Relaxed structures from a DFT study of SiH(NMe2)3 adsorbed on amorphous InGaZnO4 with 6.9 OH per nm²

They can include metastable forms and reference structures, such as a clean host or a free molecule. Learned potentials proposed many of the starting structures, and made any amorphous part.

A slab (C6Ga12H33In12N3O55SiZn12), relaxed in r2SCAN+rVV10 with the first 49 atoms held:
134
Lattice="10.829 0 0 0.3179 10.7511 0 0 0 33" pbc="T T F"
H 6.159 1.301 5.038
H 9.985 6.903 5
O 6.706 1.677 5.732
H 1.831 8.44 5.737
O 10.09 6.826 5.95
H 6.772 5.285 6.134
O 8.868 9.608 6.05
O 2.513 8.651 6.381
H 3.297 10.146 6.561
Zn 3.717 7.121 6.902
Zn 6.086 3.032 7.03
O 6.423 4.947 6.963
O 2.601 5.678 7.016
In 7.698 0.346 7.124
Zn 0.766 6.134 7.088
Ga 9.493 8.29 7.071
O 3.888 10.652 7.162
O 5.386 7.717 7.442
O 4.489 2.702 8.114
O 0.259 7.92 8.051
O 1.716 3.176 8.243
Zn 1.709 9.127 8.236
Ga 4.83 9.322 8.173
O 7.258 2.042 8.269
In 2.622 1.39 8.402
H 9.552 5.044 8.396
O 10.501 5.272 8.447
O 8.415 7.617 8.45
O 6.345 10.305 8.376
In 3.377 4.463 8.578
In 6.727 6.307 8.645
O 9.246 10.389 8.787
O 0.994 0.127 8.881
O 3.435 8.629 9.243
In 5.629 1.426 9.6
O 8.09 4.944 9.619
O 4.987 5.459 9.582
Ga 10.218 0.599 9.681
O 9.913 2.411 9.734
Zn 8.079 2.971 9.749
In 10.23 7.105 9.838
In 7.68 9.351 9.783
In 0.573 3.853 9.89
O 3.678 0.929 10.12
O 2.184 5.177 10.183
Zn 4.381 7.154 10.381
O 6.287 7.765 10.385
O 6.467 2.804 10.964
Zn 2.419 8.977 10.968
O 0.556 8.508 10.888
O 6.58 0.069 10.967
O 1.533 2.358 11.123
O 10.398 5.544 11.21
Zn 5.677 4.569 11.287
Ga 8.68 4.979 11.441
O 9.971 0.347 11.529
O 8.755 8.324 11.489
Ga 2.885 1.183 11.859
O 3.314 7.325 11.908
Ga 7.092 7.548 12.066
Ga 10.286 9.345 12.106
O 8.92 3.311 12.206
O 7.184 5.722 12.231
In 2.319 5.437 12.283
O 3.035 10.108 12.323
In 10.762 2.188 12.474
In 6.565 1.263 12.585
O 4.28 4.618 12.667
O 4.456 1.625 12.85
O 6.013 8.43 13.233
Zn 4.096 8.629 13.165
O 1.645 1.348 13.47
O 1.002 4.079 13.537
Ga 4.717 3.206 13.732
O 1.346 6.605 13.821
O 6.603 2.97 13.921
O 10.785 9.614 13.863
Ga 8.411 3.382 14.022
O 7.419 0.036 14.059
Zn 1.883 10.313 14.219
H 1.858 7.299 14.283
O 9.721 2.118 14.443
O 9.146 4.972 14.539
H 6.288 5.419 14.576
Ga 6.91 9.245 14.64
Zn 9.21 0.315 14.736
Ga 0.215 5.385 14.745
O 2.923 8.728 14.754
O 8.271 8.071 14.958
In 1.593 2.601 15.104
O 3.696 3.16 15.282
O 6.571 5.757 15.435
Zn 10.236 8.479 15.36
H 3.488 8.891 15.523
Ga 8.437 6.35 15.611
H 4.683 6.734 15.821
H 4.017 3.826 15.942
O 10.332 6.696 15.942
O 5.621 9.498 15.907
O 1.47 0.724 16.042
H 5.505 10.432 16.109
H 7.091 3.612 16.195
O 0.937 4.281 16.192
H 3.103 6.032 16.222
O 10.051 10.172 16.412
H 0.663 0.495 16.526
C 4.097 6.279 16.611
H 0.406 4.284 16.994
Si 6.476 4.686 17.029
N 4.748 5.07 17.131
H 9.39 10.143 17.108
H 6.474 7.641 17.331
H 7.088 1.934 17.351
H 3.955 7.022 17.409
N 7.779 5.966 17.5
H 2.871 4.422 17.791
C 7.231 7.246 18.007
H 9.156 4.49 18.09
H 8.036 7.984 18.088
C 3.893 4.497 18.175
H 9.715 6.17 18.288
C 6.896 2.233 18.384
C 8.86 5.499 18.383
H 4.234 3.504 18.455
N 6.623 3.646 18.461
H 6.052 1.627 18.757
H 7.776 1.955 18.988
H 6.792 7.113 19.001
H 3.856 5.126 19.074
H 8.533 5.463 19.424
C 6.391 4.064 19.82
H 6.161 5.13 19.87
H 5.55 3.529 20.289
H 7.272 3.881 20.456

A slab (C6Ga12H33In12N3O55SiZn12), relaxed in r2SCAN+rVV10 with the first 49 atoms held:
134
Lattice="10.829 0 0 0.3179 10.7511 0 0 0 33" pbc="T T F"
H 6.159 1.301 5.038
H 9.985 6.903 5
O 6.706 1.677 5.732
H 1.831 8.44 5.737
O 10.09 6.826 5.95
H 6.772 5.285 6.134
O 8.868 9.608 6.05
O 2.513 8.651 6.381
H 3.297 10.146 6.561
Zn 3.717 7.121 6.902
Zn 6.086 3.032 7.03
O 6.423 4.947 6.963
O 2.601 5.678 7.016
In 7.698 0.346 7.124
Zn 0.766 6.134 7.088
Ga 9.493 8.29 7.071
O 3.888 10.652 7.162
O 5.386 7.717 7.442
O 4.489 2.702 8.114
O 0.259 7.92 8.051
O 1.716 3.176 8.243
Zn 1.709 9.127 8.236
Ga 4.83 9.322 8.173
O 7.258 2.042 8.269
In 2.622 1.39 8.402
H 9.552 5.044 8.396
O 10.501 5.272 8.447
O 8.415 7.617 8.45
O 6.345 10.305 8.376
In 3.377 4.463 8.578
In 6.727 6.307 8.645
O 9.246 10.389 8.787
O 0.994 0.127 8.881
O 3.435 8.629 9.243
In 5.629 1.426 9.6
O 8.09 4.944 9.619
O 4.987 5.459 9.582
Ga 10.218 0.599 9.681
O 9.913 2.411 9.734
Zn 8.079 2.971 9.749
In 10.23 7.105 9.838
In 7.68 9.351 9.783
In 0.573 3.853 9.89
O 3.678 0.929 10.12
O 2.184 5.177 10.183
Zn 4.381 7.154 10.381
O 6.287 7.765 10.385
O 6.467 2.804 10.964
Zn 2.419 8.977 10.968
O 0.564 8.507 10.879
O 6.591 0.076 10.973
O 1.538 2.357 11.111
O 10.399 5.542 11.21
Zn 5.67 4.571 11.292
Ga 8.678 4.981 11.433
O 8.764 8.322 11.448
O 9.957 0.35 11.522
Ga 2.896 1.193 11.859
O 3.296 7.314 11.904
Ga 7.116 7.54 12.082
Ga 10.277 9.344 12.074
O 8.909 3.313 12.208
O 7.184 5.714 12.219
In 2.299 5.419 12.281
O 3.052 10.106 12.322
In 10.757 2.188 12.452
In 6.544 1.254 12.602
O 4.254 4.595 12.652
O 4.461 1.645 12.854
Zn 4.101 8.611 13.141
O 6.005 8.46 13.209
O 1.638 1.34 13.446
O 0.943 4.053 13.515
Ga 4.729 3.232 13.759
O 10.814 9.624 13.815
O 1.357 6.548 13.868
O 6.603 2.934 14.02
Ga 8.407 3.356 14.012
O 7.402 0.025 14.094
Zn 1.896 10.304 14.176
H 1.863 7.279 14.281
O 9.725 2.09 14.428
O 8.384 7.903 14.498
O 9.128 4.904 14.635
Ga 7.029 9.151 14.585
Zn 9.217 0.297 14.73
O 2.914 8.699 14.727
Ga 0.233 5.309 14.807
In 1.553 2.565 15.09
O 3.632 3.159 15.246
Zn 10.303 8.414 15.213
Ga 8.528 6.384 15.566
H 3.385 8.784 15.564
H 3.156 6.2 15.737
O 1.446 0.661 16.008
O 10.356 6.691 15.959
O 6.056 9.042 16.129
H 4.017 3.208 16.17
O 0.905 4.191 16.244
H 4.666 5.465 16.295
O 9.982 10.034 16.346
H 0.651 0.428 16.507
H 6.267 2.503 16.524
C 3.808 6.063 16.605
H 6.027 9.873 16.61
O 7.173 6.179 16.72
H 1.653 4.56 16.772
H 6.687 7.016 16.764
H 4.192 7.049 16.898
H 4.266 1.072 16.98
H 9.336 9.951 17.052
H 6.435 4.042 17.39
C 6.073 3.016 17.473
H 1.348 6.623 17.588
N 3.082 5.417 17.7
N 4.634 2.995 17.763
C 4.14 1.627 17.917
H 3.075 1.618 18.148
H 6.644 2.504 18.259
C 2.1 6.312 18.321
H 4.677 1.092 18.713
Si 3.914 4.281 18.71
H 2.57 7.214 18.736
H 4.791 7 19.01
H 1.581 5.79 19.127
H 6.481 6.604 19.328
H 2.851 3.623 19.516
N 5.12 5.032 19.649
C 5.451 6.44 19.67
H 7.019 4.292 20.208
H 5.665 3.182 20.48
C 5.965 4.232 20.512
H 5.352 6.855 20.682
H 5.895 4.566 21.556

A slab (C6Ga12H33In12N3O55SiZn12), relaxed in r2SCAN+rVV10 with the first 49 atoms held:
134
Lattice="10.829 0 0 0.3179 10.7511 0 0 0 33" pbc="T T F"
H 6.159 1.301 5.038
H 9.985 6.903 5
O 6.706 1.677 5.732
H 1.831 8.44 5.737
O 10.09 6.826 5.95
H 6.772 5.285 6.134
O 8.868 9.608 6.05
O 2.513 8.651 6.381
H 3.297 10.146 6.561
Zn 3.717 7.121 6.902
Zn 6.086 3.032 7.03
O 6.423 4.947 6.963
O 2.601 5.678 7.016
In 7.698 0.346 7.124
Zn 0.766 6.134 7.088
Ga 9.493 8.29 7.071
O 3.888 10.652 7.162
O 5.386 7.717 7.442
O 4.489 2.702 8.114
O 0.259 7.92 8.051
O 1.716 3.176 8.243
Zn 1.709 9.127 8.236
Ga 4.83 9.322 8.173
O 7.258 2.042 8.269
In 2.622 1.39 8.402
H 9.552 5.044 8.396
O 10.501 5.272 8.447
O 8.415 7.617 8.45
O 6.345 10.305 8.376
In 3.377 4.463 8.578
In 6.727 6.307 8.645
O 9.246 10.389 8.787
O 0.994 0.127 8.881
O 3.435 8.629 9.243
In 5.629 1.426 9.6
O 8.09 4.944 9.619
O 4.987 5.459 9.582
Ga 10.218 0.599 9.681
O 9.913 2.411 9.734
Zn 8.079 2.971 9.749
In 10.23 7.105 9.838
In 7.68 9.351 9.783
In 0.573 3.853 9.89
O 3.678 0.929 10.12
O 2.184 5.177 10.183
Zn 4.381 7.154 10.381
O 6.287 7.765 10.385
O 6.467 2.804 10.964
Zn 2.419 8.977 10.968
O 0.552 8.511 10.892
O 6.587 0.073 10.976
O 1.535 2.353 11.113
O 10.398 5.536 11.203
Zn 5.672 4.566 11.29
Ga 8.68 4.981 11.444
O 9.96 0.342 11.527
O 8.747 8.314 11.497
Ga 2.893 1.192 11.864
O 3.321 7.327 11.908
Ga 7.079 7.533 12.064
Ga 10.27 9.341 12.104
O 8.894 3.291 12.187
O 7.169 5.711 12.203
In 2.334 5.427 12.269
O 3.05 10.112 12.316
In 10.744 2.19 12.444
In 6.561 1.269 12.601
O 4.269 4.592 12.66
O 4.463 1.646 12.862
Zn 4.105 8.636 13.159
O 6.019 8.401 13.259
O 1.602 1.328 13.451
O 1.014 4.071 13.499
Ga 4.732 3.229 13.773
O 1.333 6.616 13.772
O 10.735 9.603 13.871
O 6.612 2.953 14.022
Ga 8.408 3.433 14.006
O 7.735 10.745 14.057
H 1.838 7.318 14.234
Zn 1.848 10.3 14.195
O 9.156 5.079 14.337
O 9.713 2.157 14.45
Zn 9.195 0.351 14.731
Ga 0.228 5.382 14.677
O 2.886 8.723 14.716
Ga 6.887 9.227 14.677
In 1.523 2.578 15.085
H 3.787 6.04 15.098
O 8.172 8.001 15.133
O 3.621 3.1 15.258
Zn 10.184 8.488 15.38
H 3.418 8.869 15.51
Ga 8.561 6.286 15.657
H 5.272 5.381 15.814
C 4.479 6.124 15.944
O 10.38 6.693 15.936
H 4.952 7.115 15.895
O 5.572 9.547 15.904
O 1.421 0.695 16.028
H 5.417 10.492 16.006
O 0.853 4.259 16.15
H 3.968 3.35 16.151
O 10 10.179 16.41
H 0.616 0.459 16.515
H 5.749 1.916 16.706
O 7.694 5.136 16.703
H 1.982 6.876 16.685
H 0.283 4.274 16.924
H 9.329 10.139 17.096
N 3.789 5.922 17.205
H 6.652 3.298 17.32
H 7.07 5.417 17.4
H 3.44 1.523 17.525
C 2.744 6.893 17.469
H 3.146 7.916 17.537
C 5.874 2.579 17.571
N 4.612 3.251 17.868
H 5.62 7.463 18.232
C 3.584 2.295 18.287
H 6.208 1.96 18.416
H 2.627 2.801 18.431
Si 4.418 4.897 18.402
H 2.248 6.663 18.414
N 5.966 5.497 18.91
C 6.148 6.942 19.031
H 7.213 7.189 18.952
H 3.853 1.798 19.228
H 3.406 4.884 19.495
H 7.799 4.898 19.759
H 6.5 3.707 19.878
C 6.723 4.772 19.923
H 5.789 7.325 19.997
H 6.488 5.129 20.935

A slab (C6Ga12H33In12N3O55SiZn12), relaxed in r2SCAN+rVV10 with the first 49 atoms held:
134
Lattice="10.829 0 0 0.3179 10.7511 0 0 0 33" pbc="T T F"
H 6.159 1.301 5.038
H 9.985 6.903 5
O 6.706 1.677 5.732
H 1.831 8.44 5.737
O 10.09 6.826 5.95
H 6.772 5.285 6.134
O 8.868 9.608 6.05
O 2.513 8.651 6.381
H 3.297 10.146 6.561
Zn 3.717 7.121 6.902
Zn 6.086 3.032 7.03
O 6.423 4.947 6.963
O 2.601 5.678 7.016
In 7.698 0.346 7.124
Zn 0.766 6.134 7.088
Ga 9.493 8.29 7.071
O 3.888 10.652 7.162
O 5.386 7.717 7.442
O 4.489 2.702 8.114
O 0.259 7.92 8.051
O 1.716 3.176 8.243
Zn 1.709 9.127 8.236
Ga 4.83 9.322 8.173
O 7.258 2.042 8.269
In 2.622 1.39 8.402
H 9.552 5.044 8.396
O 10.501 5.272 8.447
O 8.415 7.617 8.45
O 6.345 10.305 8.376
In 3.377 4.463 8.578
In 6.727 6.307 8.645
O 9.246 10.389 8.787
O 0.994 0.127 8.881
O 3.435 8.629 9.243
In 5.629 1.426 9.6
O 8.09 4.944 9.619
O 4.987 5.459 9.582
Ga 10.218 0.599 9.681
O 9.913 2.411 9.734
Zn 8.079 2.971 9.749
In 10.23 7.105 9.838
In 7.68 9.351 9.783
In 0.573 3.853 9.89
O 3.678 0.929 10.12
O 2.184 5.177 10.183
Zn 4.381 7.154 10.381
O 6.287 7.765 10.385
O 6.467 2.804 10.964
Zn 2.419 8.977 10.968
O 0.574 8.558 10.741
O 6.607 0.094 10.993
O 10.427 5.559 11.218
O 1.502 2.366 11.294
Zn 5.694 4.585 11.277
Ga 8.698 5.006 11.424
O 8.781 8.308 11.407
O 9.987 0.345 11.553
Ga 2.901 1.23 11.831
O 3.264 7.344 11.888
Ga 10.298 9.321 12.008
Ga 7.127 7.577 12.095
O 8.929 3.329 12.162
O 7.195 5.743 12.21
In 2.254 5.427 12.275
O 3.003 10.179 12.297
In 6.501 1.26 12.64
O 4.23 4.66 12.595
In 10.713 2.134 12.653
O 4.387 1.695 12.896
Zn 4.068 8.609 13.131
O 5.967 8.602 13.073
O 0.94 4.08 13.604
H 1.017 7.523 13.585
O 0.287 9.06 13.601
Ga 4.692 3.316 13.72
O 1.464 1.284 13.824
O 1.353 6.624 13.824
O 6.539 3.028 13.939
Ga 8.326 3.485 13.926
Zn 1.856 10.166 13.985
O 7.208 0.136 14.288
O 9.085 5.055 14.449
O 8.262 8.041 14.401
O 9.473 2.16 14.491
Ga 6.844 9.216 14.587
Ga 10.983 5.479 14.739
O 3.145 8.932 14.843
H 2.697 8.112 15.091
Zn 10.097 8.6 15.151
In 1.552 2.761 15.269
O 3.673 3.381 15.278
Ga 8.389 6.477 15.419
Zn 8.556 0.842 15.537
H 3.735 4.224 15.743
O 10.173 6.83 15.892
H 4.901 8.977 15.865
O 5.843 8.822 16.046
O 10.227 10.264 16.116
O 1.091 4.659 16.18
H 6.813 3.188 16.348
O 6.93 6.093 16.379
H 6.377 6.896 16.389
H 0.818 0.884 16.699
H 5.433 0.999 16.654
H 8.542 3.487 16.666
O 1.192 1.731 16.975
H 0.678 4.735 17.045
C 7.62 3.059 17.071
H 10.279 10.161 17.07
N 7.835 1.613 17.36
H 8.388 9.564 17.405
H 4.044 2.653 17.605
Si 6.233 0.948 17.9
H 9.858 1.871 17.968
H 7.358 3.609 17.979
H 7.332 8.293 17.99
C 7.826 9.226 18.277
C 8.907 1.522 18.383
C 4.379 2.88 18.615
H 4.71 3.929 18.65
H 9.021 0.496 18.729
N 6.854 10.219 18.689
N 5.44 1.97 19.007
H 5.307 8.817 19.002
H 8.54 9.001 19.083
H 8.653 2.139 19.253
H 3.515 2.773 19.282
C 5.823 9.629 19.53
H 5.086 10.378 19.816
C 5.856 2.131 20.385
H 6.265 9.213 20.443
H 6.615 1.391 20.642
H 6.27 3.132 20.57
H 5.006 1.996 21.067

A slab (C6Ga12H33In12N3O55SiZn12), relaxed in r2SCAN+rVV10 with the first 49 atoms held:
134
Lattice="10.829 0 0 0.3179 10.7511 0 0 0 33" pbc="T T F"
H 6.159 1.301 5.038
H 9.985 6.903 5
O 6.706 1.677 5.732
H 1.831 8.44 5.737
O 10.09 6.826 5.95
H 6.772 5.285 6.134
O 8.868 9.608 6.05
O 2.513 8.651 6.381
H 3.297 10.146 6.561
Zn 3.717 7.121 6.902
Zn 6.086 3.032 7.03
O 6.423 4.947 6.963
O 2.601 5.678 7.016
In 7.698 0.346 7.124
Zn 0.766 6.134 7.088
Ga 9.493 8.29 7.071
O 3.888 10.652 7.162
O 5.386 7.717 7.442
O 4.489 2.702 8.114
O 0.259 7.92 8.051
O 1.716 3.176 8.243
Zn 1.709 9.127 8.236
Ga 4.83 9.322 8.173
O 7.258 2.042 8.269
In 2.622 1.39 8.402
H 9.552 5.044 8.396
O 10.501 5.272 8.447
O 8.415 7.617 8.45
O 6.345 10.305 8.376
In 3.377 4.463 8.578
In 6.727 6.307 8.645
O 9.246 10.389 8.787
O 0.994 0.127 8.881
O 3.435 8.629 9.243
In 5.629 1.426 9.6
O 8.09 4.944 9.619
O 4.987 5.459 9.582
Ga 10.218 0.599 9.681
O 9.913 2.411 9.734
Zn 8.079 2.971 9.749
In 10.23 7.105 9.838
In 7.68 9.351 9.783
In 0.573 3.853 9.89
O 3.678 0.929 10.12
O 2.184 5.177 10.183
Zn 4.381 7.154 10.381
O 6.287 7.765 10.385
O 6.467 2.804 10.964
Zn 2.419 8.977 10.968
O 0.572 8.484 10.93
O 6.543 0.053 10.993
O 1.601 2.484 11.237
Zn 5.533 4.448 11.176
O 10.42 5.546 11.24
Ga 8.688 4.998 11.445
O 9.96 0.349 11.52
O 8.749 8.379 11.457
Ga 2.929 1.201 11.886
O 3.267 7.269 11.949
Ga 7.102 7.651 12.072
Ga 10.267 9.347 12.082
In 2.374 5.337 12.223
O 8.97 3.346 12.285
In 10.751 2.105 12.424
O 3.03 10.104 12.367
O 7.403 5.861 12.522
In 6.518 1.229 12.616
O 4.354 4.627 12.695
O 4.448 1.692 12.944
Zn 4.021 8.563 13.209
O 5.951 8.504 13.274
O 1.619 1.347 13.501
O 1.161 4.326 13.713
O 10.752 9.614 13.843
Ga 4.811 3.275 13.857
H 5.339 5.738 14.038
O 7.461 0.028 14.093
O 6.654 2.864 14.066
Ga 8.451 3.252 14.069
Zn 1.835 10.254 14.158
O 8.295 7.777 14.392
O 9.842 2.096 14.509
Ga 7.554 6.09 14.614
Ga 7.065 9.187 14.582
Zn 9.274 0.292 14.794
O 8.999 4.895 14.807
O 2.751 8.559 14.757
Ga 10.859 5.157 14.876
O 5.802 5.659 14.89
H 1.333 7.259 15.038
In 1.561 2.536 15.16
Zn 10.001 8.333 15.151
O 0.452 6.905 15.301
O 3.642 3.247 15.351
H 3.142 8.667 15.632
H 3.705 4.096 15.809
O 1.492 0.61 16.048
H 7.443 2.367 16.442
O 0.657 4.111 16.356
O 6.694 8.971 16.378
O 9.685 9.843 16.376
H 0.809 0.394 16.694
O 7.654 6.475 16.717
H 5.982 9.498 16.749
H 7.238 7.373 16.793
H 8.832 9.768 16.825
H 8.916 3.183 16.99
H 10.83 3.935 17.042
C 7.939 2.824 17.31
H 5.296 3.055 17.266
H 5.243 6.937 17.615
N 7.138 3.902 17.85
H 9.738 7.358 17.875
H 8.094 2.023 18.05
Si 7.646 5.513 18.082
C 5.791 3.457 18.157
H 0.314 6.357 18.246
H 5.19 4.279 18.544
N 9.279 5.436 18.601
C 10.129 6.617 18.572
C 5.321 6.929 18.703
H 5.806 2.662 18.917
H 4.462 6.363 19.096
N 6.581 6.352 19.129
H 5.219 7.962 19.064
H 10.75 4.075 19.269
H 9.071 3.604 19.606
C 9.755 4.449 19.552
H 10.199 7.088 19.563
H 9.858 4.872 20.563
C 6.657 6.163 20.562
H 7.636 5.771 20.844
H 5.891 5.465 20.933
H 6.516 7.116 21.087

A slab (C6Ga12H33In12N3O55SiZn12), relaxed in r2SCAN+rVV10 with the first 49 atoms held:
134
Lattice="10.829 0 0 0.3179 10.7511 0 0 0 33" pbc="T T F"
H 6.159 1.301 5.038
H 9.985 6.903 5
O 6.706 1.677 5.732
H 1.831 8.44 5.737
O 10.09 6.826 5.95
H 6.772 5.285 6.134
O 8.868 9.608 6.05
O 2.513 8.651 6.381
H 3.297 10.146 6.561
Zn 3.717 7.121 6.902
Zn 6.086 3.032 7.03
O 6.423 4.947 6.963
O 2.601 5.678 7.016
In 7.698 0.346 7.124
Zn 0.766 6.134 7.088
Ga 9.493 8.29 7.071
O 3.888 10.652 7.162
O 5.386 7.717 7.442
O 4.489 2.702 8.114
O 0.259 7.92 8.051
O 1.716 3.176 8.243
Zn 1.709 9.127 8.236
Ga 4.83 9.322 8.173
O 7.258 2.042 8.269
In 2.622 1.39 8.402
H 9.552 5.044 8.396
O 10.501 5.272 8.447
O 8.415 7.617 8.45
O 6.345 10.305 8.376
In 3.377 4.463 8.578
In 6.727 6.307 8.645
O 9.246 10.389 8.787
O 0.994 0.127 8.881
O 3.435 8.629 9.243
In 5.629 1.426 9.6
O 8.09 4.944 9.619
O 4.987 5.459 9.582
Ga 10.218 0.599 9.681
O 9.913 2.411 9.734
Zn 8.079 2.971 9.749
In 10.23 7.105 9.838
In 7.68 9.351 9.783
In 0.573 3.853 9.89
O 3.678 0.929 10.12
O 2.184 5.177 10.183
Zn 4.381 7.154 10.381
O 6.287 7.765 10.385
O 6.467 2.804 10.964
Zn 2.419 8.977 10.968
O 0.554 8.518 10.886
O 6.562 0.066 10.957
O 1.553 2.359 11.123
O 10.399 5.537 11.194
Zn 5.657 4.557 11.264
Ga 8.678 4.989 11.427
O 9.976 0.339 11.53
O 8.752 8.317 11.462
Ga 2.925 1.188 11.881
O 3.293 7.298 11.909
Ga 7.1 7.554 12.072
Ga 10.264 9.333 12.107
O 8.948 3.354 12.241
O 7.175 5.723 12.202
In 2.299 5.409 12.271
O 3.095 10.089 12.322
In 10.77 2.174 12.452
In 6.541 1.23 12.596
O 4.293 4.627 12.673
O 4.468 1.707 12.901
Zn 4.077 8.578 13.188
O 5.989 8.408 13.255
O 1.636 1.284 13.446
O 0.995 4.025 13.501
O 1.107 6.572 13.687
Ga 4.861 3.303 13.802
O 10.735 9.535 13.88
O 7.813 10.653 13.9
O 6.694 2.843 14.018
Ga 8.465 3.385 14.047
H 6.031 5.727 14.003
H 1.594 7.311 14.114
Zn 1.81 10.257 14.179
O 9.753 2.086 14.435
O 8.289 7.731 14.628
Ga 7.058 9.135 14.59
Zn 9.212 0.3 14.72
O 9.131 4.986 14.73
Ga 0.192 5.284 14.746
O 2.761 8.625 14.659
O 6.146 5.511 14.938
In 1.647 2.55 15.054
O 3.736 3.165 15.302
Zn 10.048 8.323 15.306
Ga 7.782 6.143 15.494
H 2.927 8.474 15.6
H 2.788 5.989 15.654
H 3.818 3.94 15.871
O 1.453 0.674 16.002
O 0.893 4.153 16.115
H 4.281 6.773 16.176
O 10.934 6.812 16.161
O 6.29 9.349 16.218
O 9.557 9.953 16.335
H 5.854 10.204 16.288
C 3.361 6.297 16.528
H 0.725 0.555 16.621
H 8.69 9.878 16.755
H 7.872 6.22 17.035
H 0.936 4.513 17.05
H 3.674 5.397 17.09
N 2.593 7.196 17.379
Si 0.889 6.973 17.6
H 9.473 5.111 17.77
H 1.758 9.695 17.903
H 4.178 8.436 18.021
H 10.98 10.342 18.269
N 0.623 5.434 18.414
C 3.46 7.719 18.435
H 10.218 3.741 18.607
C 10.131 4.833 18.592
N 0.345 8.277 18.554
C 0.908 9.612 18.579
H 4.047 6.912 18.896
H 9.212 8.955 18.92
H 9.453 7.229 19.173
H 2.882 8.201 19.219
C 9.924 8.204 19.287
H 2.502 5.477 19.365
H 9.663 5.142 19.535
C 1.487 5.132 19.55
H 1.245 9.88 19.591
H 1.52 4.05 19.714
H 10.079 8.388 20.358
H 1.127 5.6 20.477

A slab (C6Ga12H33In12N3O55SiZn12), relaxed in r2SCAN+rVV10 with the first 49 atoms held:
134
Lattice="10.829 0 0 0.3179 10.7511 0 0 0 33" pbc="T T F"
H 6.159 1.301 5.038
H 9.985 6.903 5
O 6.706 1.677 5.732
H 1.831 8.44 5.737
O 10.09 6.826 5.95
H 6.772 5.285 6.134
O 8.868 9.608 6.05
O 2.513 8.651 6.381
H 3.297 10.146 6.561
Zn 3.717 7.121 6.902
Zn 6.086 3.032 7.03
O 6.423 4.947 6.963
O 2.601 5.678 7.016
In 7.698 0.346 7.124
Zn 0.766 6.134 7.088
Ga 9.493 8.29 7.071
O 3.888 10.652 7.162
O 5.386 7.717 7.442
O 4.489 2.702 8.114
O 0.259 7.92 8.051
O 1.716 3.176 8.243
Zn 1.709 9.127 8.236
Ga 4.83 9.322 8.173
O 7.258 2.042 8.269
In 2.622 1.39 8.402
H 9.552 5.044 8.396
O 10.501 5.272 8.447
O 8.415 7.617 8.45
O 6.345 10.305 8.376
In 3.377 4.463 8.578
In 6.727 6.307 8.645
O 9.246 10.389 8.787
O 0.994 0.127 8.881
O 3.435 8.629 9.243
In 5.629 1.426 9.6
O 8.09 4.944 9.619
O 4.987 5.459 9.582
Ga 10.218 0.599 9.681
O 9.913 2.411 9.734
Zn 8.079 2.971 9.749
In 10.23 7.105 9.838
In 7.68 9.351 9.783
In 0.573 3.853 9.89
O 3.678 0.929 10.12
O 2.184 5.177 10.183
Zn 4.381 7.154 10.381
O 6.287 7.765 10.385
O 6.467 2.804 10.964
Zn 2.419 8.977 10.968
O 0.567 8.48 10.93
O 6.61 0.119 10.955
O 10.397 5.521 11.205
O 1.478 2.308 11.327
Zn 5.698 4.584 11.29
Ga 8.678 4.954 11.445
O 8.78 8.306 11.372
O 9.95 0.332 11.523
Ga 2.911 1.222 11.784
O 3.246 7.38 11.857
Ga 10.237 9.316 12.106
In 2.354 5.484 12.233
O 7.166 5.693 12.184
Ga 7.145 7.553 12.168
O 8.912 3.309 12.317
O 2.773 10.256 12.372
In 6.434 1.307 12.588
In 10.656 2.064 12.625
O 4.221 4.574 12.559
O 4.332 1.667 12.902
O 5.831 8.669 12.913
Zn 3.988 8.687 13.098
O 0.848 4.122 13.327
Ga 4.594 3.284 13.797
H 1.465 3.557 13.837
O 10.633 9.653 13.863
O 6.479 3.008 13.963
O 7.957 7.809 14.016
O 7.109 0.044 14.071
Ga 8.259 3.466 14.079
O 1.779 6.288 14.103
O 1.164 1.49 14.169
Zn 1.784 10.312 14.156
H 2.095 7.164 14.41
Ga 6.726 9.158 14.447
O 9.085 5.025 14.625
Zn 8.875 0.134 14.741
O 9.354 2.039 14.655
O 2.963 8.701 14.71
Ga 0.251 5.369 14.782
H 6.374 5.517 14.94
H 4.633 5.698 15.011
O 3.45 3.434 15.202
Ga 8.641 6.716 15.297
H 3.593 8.812 15.44
C 5.528 5.642 15.638
O 10.455 6.944 15.635
Zn 10.786 8.787 15.733
H 3.959 1.015 15.789
O 5.725 9.017 15.945
In 0.283 1.954 15.973
O 0.583 4.116 16.094
H 5.64 6.601 16.139
O 1.18 10.246 16.161
O 9.266 9.856 16.39
H 3.138 6.372 16.487
H 1.435 4.296 16.6
N 5.445 4.528 16.56
H 6.205 8.45 16.568
H 5.413 0.676 16.746
Si 3.973 3.666 16.72
H 7.519 4.206 16.668
H 8.484 9.357 16.659
C 4.351 0.942 16.806
O 7.804 7.234 16.844
H 1.873 10.079 16.806
H 3.849 0.104 17.307
C 6.638 4.269 17.326
N 4.125 2.177 17.537
C 2.833 6.062 17.486
H 10.87 1.791 17.65
N 2.755 4.604 17.576
H 8.366 7.042 17.601
H 1.843 6.495 17.675
H 6.554 3.311 17.84
H 6.855 5.051 18.065
H 3.541 6.485 18.212
C 2.148 4.187 18.836
C 4.523 2.063 18.927
H 2.068 3.103 18.875
H 1.138 4.604 18.91
H 5.539 1.654 19.02
H 4.511 3.034 19.424
H 3.851 1.392 19.478
H 2.72 4.533 19.707

The free adsorbate (C6H19N3Si), relaxed in r2SCAN+rVV10:
29
C6H19N3Si
Si 0.267 -0.277 -0.566
H 0.797 -0.966 -1.777
C 0.23 -2.875 0.426
N 0.374 -1.458 0.672
C 0.27 -1.097 2.068
H 0.987 -3.446 0.978
H 0.355 -3.088 -0.637
H -0.757 -3.257 0.733
H 0.434 -0.026 2.194
H 1.024 -1.626 2.665
H -0.716 -1.341 2.495
C -2.496 -0.449 -0.259
N -1.346 0.297 -0.72
C -1.69 1.331 -1.675
H -2.19 -1.213 0.455
H -3.029 -0.944 -1.084
H -3.214 0.215 0.241
H -2.194 0.919 -2.562
H -0.792 1.853 -2.009
H -2.366 2.071 -1.228
C 2.672 1.038 -0.516
N 1.24 1.108 -0.313
C 0.823 2.299 0.392
H 2.932 0.14 -1.079
H 3.221 1.01 0.436
H 3.031 1.908 -1.08
H 1.074 3.203 -0.178
H -0.255 2.283 0.553
H 1.315 2.386 1.373
